Relaxed structures from a DFT study of NF3 adsorbed on Ir(111), with a quarter layer of O in fcc hollows (2×2)

They can include metastable forms and reference structures, such as a clean host or a free molecule. Learned potentials proposed many of the starting structures, and made any amorphous part.

A slab (F3Ir64NO4), relaxed in r2SCAN+rVV10 with the first 32 atoms held:
72
Lattice="10.8437 0 0 -5.4218 9.3909 0 0 0 25" pbc="T T F"
Ir 0 1.565 5
Ir 2.711 1.565 5
Ir 5.422 1.565 5
Ir 8.133 1.565 5
Ir -1.355 3.913 5
Ir 1.355 3.913 5
Ir 4.066 3.913 5
Ir 6.777 3.913 5
Ir -2.711 6.261 5
Ir 0 6.261 5
Ir 2.711 6.261 5
Ir 5.422 6.261 5
Ir -4.066 8.608 5
Ir -1.355 8.608 5
Ir 1.355 8.608 5
Ir 4.066 8.608 5
Ir 1.355 0.783 7.213
Ir 4.066 0.783 7.213
Ir 6.777 0.783 7.213
Ir 9.488 0.783 7.213
Ir 0 3.13 7.213
Ir 2.711 3.13 7.213
Ir 5.422 3.13 7.213
Ir 8.133 3.13 7.213
Ir -1.355 5.478 7.213
Ir 1.355 5.478 7.213
Ir 4.066 5.478 7.213
Ir 6.777 5.478 7.213
Ir -2.711 7.826 7.213
Ir 0 7.826 7.213
Ir 2.711 7.826 7.213
Ir 5.422 7.826 7.213
Ir 1.355 2.348 9.396
Ir 4.07 2.349 9.38
Ir 6.785 2.347 9.394
Ir -1.352 2.356 9.4
Ir -2.699 4.689 9.394
Ir -0.005 4.689 9.4
Ir 2.718 4.689 9.377
Ir 5.424 4.69 9.381
Ir -4.061 7.045 9.381
Ir -1.351 7.037 9.394
Ir 1.359 7.046 9.379
Ir 4.071 7.041 9.396
Ir -5.413 9.389 9.377
Ir -2.71 9.388 9.38
Ir 0.008 9.386 9.378
Ir 2.71 9.387 9.379
Ir 0.064 1.583 11.619
Ir 2.659 1.595 11.632
Ir 5.473 1.592 11.629
Ir 8.068 1.587 11.617
Ir 1.372 3.848 11.618
Ir 6.761 3.842 11.62
Ir 4.069 3.912 11.556
Ir -2.657 6.311 11.62
Ir -0.051 6.306 11.617
Ir 2.771 6.293 11.632
Ir 5.36 6.296 11.633
Ir 4.069 8.54 11.632
Ir -4.064 8.607 11.556
Ir -1.353 8.551 11.628
Ir 1.358 8.607 11.559
Ir -1.354 3.912 11.717
O 4.067 0.782 12.842
O 9.485 0.782 12.832
O 1.357 5.479 12.832
O 6.779 5.479 12.826
N -1.355 3.913 13.795
F -0.291 3.284 14.425
F 8.41 3.306 14.422
F -1.343 5.15 14.423

A slab (F3Ir64NO4), relaxed in rev-vdW-DF2 with the first 32 atoms held:
72
Lattice="10.9141 0 0 -5.4571 9.4519 0 0 0 25.1625" pbc="T T F"
Ir 0 1.575 5.032
Ir 2.729 1.575 5.032
Ir 5.457 1.575 5.032
Ir 8.186 1.575 5.032
Ir -1.364 3.938 5.032
Ir 1.364 3.938 5.032
Ir 4.092 3.938 5.032
Ir 6.821 3.938 5.032
Ir -2.729 6.302 5.032
Ir 0 6.302 5.032
Ir 2.729 6.302 5.032
Ir 5.457 6.302 5.032
Ir -4.092 8.664 5.032
Ir -1.364 8.664 5.032
Ir 1.364 8.664 5.032
Ir 4.092 8.664 5.032
Ir 1.364 0.788 7.26
Ir 4.092 0.788 7.26
Ir 6.821 0.788 7.26
Ir 9.55 0.788 7.26
Ir 0 3.15 7.26
Ir 2.729 3.15 7.26
Ir 5.457 3.15 7.26
Ir 8.186 3.15 7.26
Ir -1.364 5.514 7.26
Ir 1.364 5.514 7.26
Ir 4.092 5.514 7.26
Ir 6.821 5.514 7.26
Ir -2.729 7.877 7.26
Ir 0 7.877 7.26
Ir 2.729 7.877 7.26
Ir 5.457 7.877 7.26
Ir -1.359 2.363 9.443
Ir 4.095 2.364 9.441
Ir -2.722 4.725 9.439
Ir 0.001 4.724 9.442
Ir 2.735 4.722 9.439
Ir 5.457 4.724 9.441
Ir 1.367 7.089 9.442
Ir 0.004 9.447 9.439
Ir 2.731 9.447 9.443
Ir 1.368 2.357 9.461
Ir 6.825 2.361 9.461
Ir -4.09 7.1 9.462
Ir -1.365 7.09 9.461
Ir 4.1 7.089 9.46
Ir -5.445 9.445 9.456
Ir -2.736 9.444 9.462
Ir -1.362 3.937 11.629
Ir 4.096 3.937 11.633
Ir 1.366 8.663 11.629
Ir 0.048 1.623 11.693
Ir 2.683 1.618 11.688
Ir 5.514 1.606 11.704
Ir 8.126 1.61 11.706
Ir 1.366 3.886 11.701
Ir 6.823 3.874 11.704
Ir -2.669 6.317 11.69
Ir -0.047 6.329 11.705
Ir 2.775 6.326 11.701
Ir 5.398 6.319 11.688
Ir -1.348 8.605 11.69
Ir 4.076 8.598 11.692
Ir -4.092 8.664 11.829
O 4.098 0.792 12.921
O 9.547 0.789 12.915
O 1.366 5.513 12.935
O 6.82 5.507 12.921
N -4.094 8.665 13.851
F 1.36 0.474 14.515
F -3.001 8.037 14.516
F 5.73 8.032 14.514

A slab (F3Ir64NO4), relaxed in vdW-DF2 with the first 32 atoms held:
72
Lattice="11.2731 0 0 -5.6365 9.7628 0 0 0 25.99" pbc="T T F"
Ir 0 1.627 5.198
Ir 2.818 1.627 5.198
Ir 5.637 1.627 5.198
Ir 8.455 1.627 5.198
Ir -1.409 4.068 5.198
Ir 1.409 4.068 5.198
Ir 4.227 4.068 5.198
Ir 7.045 4.068 5.198
Ir -2.818 6.509 5.198
Ir 0 6.509 5.198
Ir 2.818 6.509 5.198
Ir 5.637 6.509 5.198
Ir -4.227 8.949 5.198
Ir -1.409 8.949 5.198
Ir 1.409 8.949 5.198
Ir 4.227 8.949 5.198
Ir 1.409 0.814 7.499
Ir 4.227 0.814 7.499
Ir 7.045 0.814 7.499
Ir 9.864 0.814 7.499
Ir 0 3.254 7.499
Ir 2.818 3.254 7.499
Ir 5.637 3.254 7.499
Ir 8.455 3.254 7.499
Ir -1.409 5.695 7.499
Ir 1.409 5.695 7.499
Ir 4.227 5.695 7.499
Ir 7.045 5.695 7.499
Ir -2.818 8.136 7.499
Ir 0 8.136 7.499
Ir 2.818 8.136 7.499
Ir 5.637 8.136 7.499
Ir -1.404 2.439 9.745
Ir 4.226 2.441 9.741
Ir -2.811 4.881 9.739
Ir 0 4.88 9.739
Ir 2.826 4.877 9.734
Ir 5.636 4.882 9.741
Ir 1.41 7.322 9.739
Ir 0.004 9.756 9.739
Ir 2.822 9.759 9.745
Ir 1.409 2.434 9.76
Ir 7.046 2.441 9.765
Ir -4.226 7.335 9.766
Ir -1.415 7.326 9.761
Ir 4.233 7.325 9.76
Ir -5.622 9.755 9.756
Ir -2.828 9.755 9.766
Ir -1.406 4.065 11.997
Ir 4.232 4.066 12.002
Ir 1.413 8.947 11.997
Ir 0.095 1.705 12.095
Ir 2.725 1.702 12.089
Ir 5.737 1.684 12.106
Ir 8.346 1.69 12.106
Ir 1.412 3.98 12.105
Ir 7.046 3.953 12.106
Ir -2.71 6.548 12.094
Ir 2.896 6.55 12.104
Ir -0.084 6.557 12.109
Ir 5.525 6.551 12.089
Ir -1.389 8.835 12.094
Ir 4.207 8.828 12.095
Ir -4.225 8.948 12.287
O 4.233 0.819 13.216
O 9.858 0.817 13.205
O 7.044 5.687 13.216
O 1.408 5.696 13.268
N -4.229 8.95 14.255
F 1.422 0.517 14.995
F -3.094 8.275 14.996
F 5.882 8.302 14.996

A slab (F3Ir64NO4), relaxed in rev-vdW-DF2 with the first 32 atoms held:
72
Lattice="10.9141 0 0 -5.4571 9.4519 0 0 0 25.1625" pbc="T T F"
Ir 0 1.575 5.032
Ir 2.729 1.575 5.032
Ir 5.457 1.575 5.032
Ir 8.186 1.575 5.032
Ir -1.364 3.938 5.032
Ir 1.364 3.938 5.032
Ir 4.092 3.938 5.032
Ir 6.821 3.938 5.032
Ir -2.729 6.302 5.032
Ir 0 6.302 5.032
Ir 2.729 6.302 5.032
Ir 5.457 6.302 5.032
Ir -4.092 8.664 5.032
Ir -1.364 8.664 5.032
Ir 1.364 8.664 5.032
Ir 4.092 8.664 5.032
Ir 1.364 0.788 7.26
Ir 4.092 0.788 7.26
Ir 6.821 0.788 7.26
Ir 9.55 0.788 7.26
Ir 0 3.15 7.26
Ir 2.729 3.15 7.26
Ir 5.457 3.15 7.26
Ir 8.186 3.15 7.26
Ir -1.364 5.514 7.26
Ir 1.364 5.514 7.26
Ir 4.092 5.514 7.26
Ir 6.821 5.514 7.26
Ir -2.729 7.877 7.26
Ir 0 7.877 7.26
Ir 2.729 7.877 7.26
Ir 5.457 7.877 7.26
Ir 4.098 2.362 9.437
Ir 2.728 4.726 9.431
Ir 5.461 4.723 9.438
Ir -4.084 7.085 9.436
Ir -5.453 9.449 9.43
Ir -2.721 9.447 9.436
Ir 1.364 2.347 9.463
Ir -1.362 2.375 9.465
Ir 6.822 2.362 9.459
Ir -2.712 4.717 9.466
Ir -0.018 4.728 9.493
Ir -1.358 7.086 9.494
Ir 1.357 7.097 9.488
Ir 4.106 7.097 9.46
Ir 0.013 9.444 9.46
Ir 2.721 9.445 9.46
Ir 1.394 3.909 11.616
Ir 4.051 3.962 11.63
Ir 2.77 6.292 11.613
Ir -4.094 8.664 11.634
Ir 0.058 1.567 11.693
Ir 2.691 1.593 11.702
Ir 5.492 1.626 11.697
Ir 8.115 1.611 11.691
Ir -1.346 3.934 11.684
Ir 6.792 3.886 11.699
Ir -2.724 6.344 11.686
Ir 0.011 6.295 11.671
Ir 5.423 6.326 11.703
Ir -1.404 8.636 11.683
Ir 1.371 8.648 11.684
Ir 4.123 8.619 11.692
O 9.523 0.801 12.923
O 4.115 0.808 12.952
O 6.82 5.491 12.95
F -1.424 3.894 13.632
F 0.169 6.181 13.687
F 1.403 8.742 13.697
O -0.938 8.202 14.878
N 0.063 7.737 15.015

A slab (F3Ir64NO4), relaxed in vdW-DF2 with the first 32 atoms held:
72
Lattice="11.2731 0 0 -5.6365 9.7628 0 0 0 25.99" pbc="T T F"
Ir 0 1.627 5.198
Ir 2.818 1.627 5.198
Ir 5.637 1.627 5.198
Ir 8.455 1.627 5.198
Ir -1.409 4.068 5.198
Ir 1.409 4.068 5.198
Ir 4.227 4.068 5.198
Ir 7.045 4.068 5.198
Ir -2.818 6.509 5.198
Ir 0 6.509 5.198
Ir 2.818 6.509 5.198
Ir 5.637 6.509 5.198
Ir -4.227 8.949 5.198
Ir -1.409 8.949 5.198
Ir 1.409 8.949 5.198
Ir 4.227 8.949 5.198
Ir 1.409 0.814 7.499
Ir 4.227 0.814 7.499
Ir 7.045 0.814 7.499
Ir 9.864 0.814 7.499
Ir 0 3.254 7.499
Ir 2.818 3.254 7.499
Ir 5.637 3.254 7.499
Ir 8.455 3.254 7.499
Ir -1.409 5.695 7.499
Ir 1.409 5.695 7.499
Ir 4.227 5.695 7.499
Ir 7.045 5.695 7.499
Ir -2.818 8.136 7.499
Ir 0 8.136 7.499
Ir 2.818 8.136 7.499
Ir 5.637 8.136 7.499
Ir 4.231 2.438 9.734
Ir 2.815 4.883 9.724
Ir 5.642 4.88 9.734
Ir -4.215 7.317 9.737
Ir -5.634 9.761 9.734
Ir -2.809 9.755 9.738
Ir 1.405 2.419 9.765
Ir 7.041 2.442 9.767
Ir -1.411 2.453 9.775
Ir -2.799 4.872 9.771
Ir -0.026 4.887 9.804
Ir -1.405 7.321 9.8
Ir 1.395 7.335 9.795
Ir 4.244 7.337 9.762
Ir 0.015 9.752 9.764
Ir 2.809 9.76 9.769
Ir 1.447 4.037 11.989
Ir 4.173 4.099 12.002
Ir 2.863 6.494 11.987
Ir -4.233 8.951 12.009
Ir 0.125 1.657 12.094
Ir 2.748 1.676 12.11
Ir 5.684 1.704 12.104
Ir 8.309 1.706 12.092
Ir 6.999 3.985 12.106
Ir -1.39 4.06 12.058
Ir 0.008 6.504 12.053
Ir 5.555 6.548 12.11
Ir -2.78 6.582 12.089
Ir 4.257 8.827 12.093
Ir -1.46 8.878 12.087
Ir 1.421 8.934 12.058
O 9.826 0.835 13.177
O 4.245 0.83 13.296
O 7.042 5.676 13.284
F -1.474 4.006 14.05
F 0.146 6.396 14.112
F 1.462 9.047 14.115
O -0.925 8.512 15.358
N 0.07 8.031 15.513
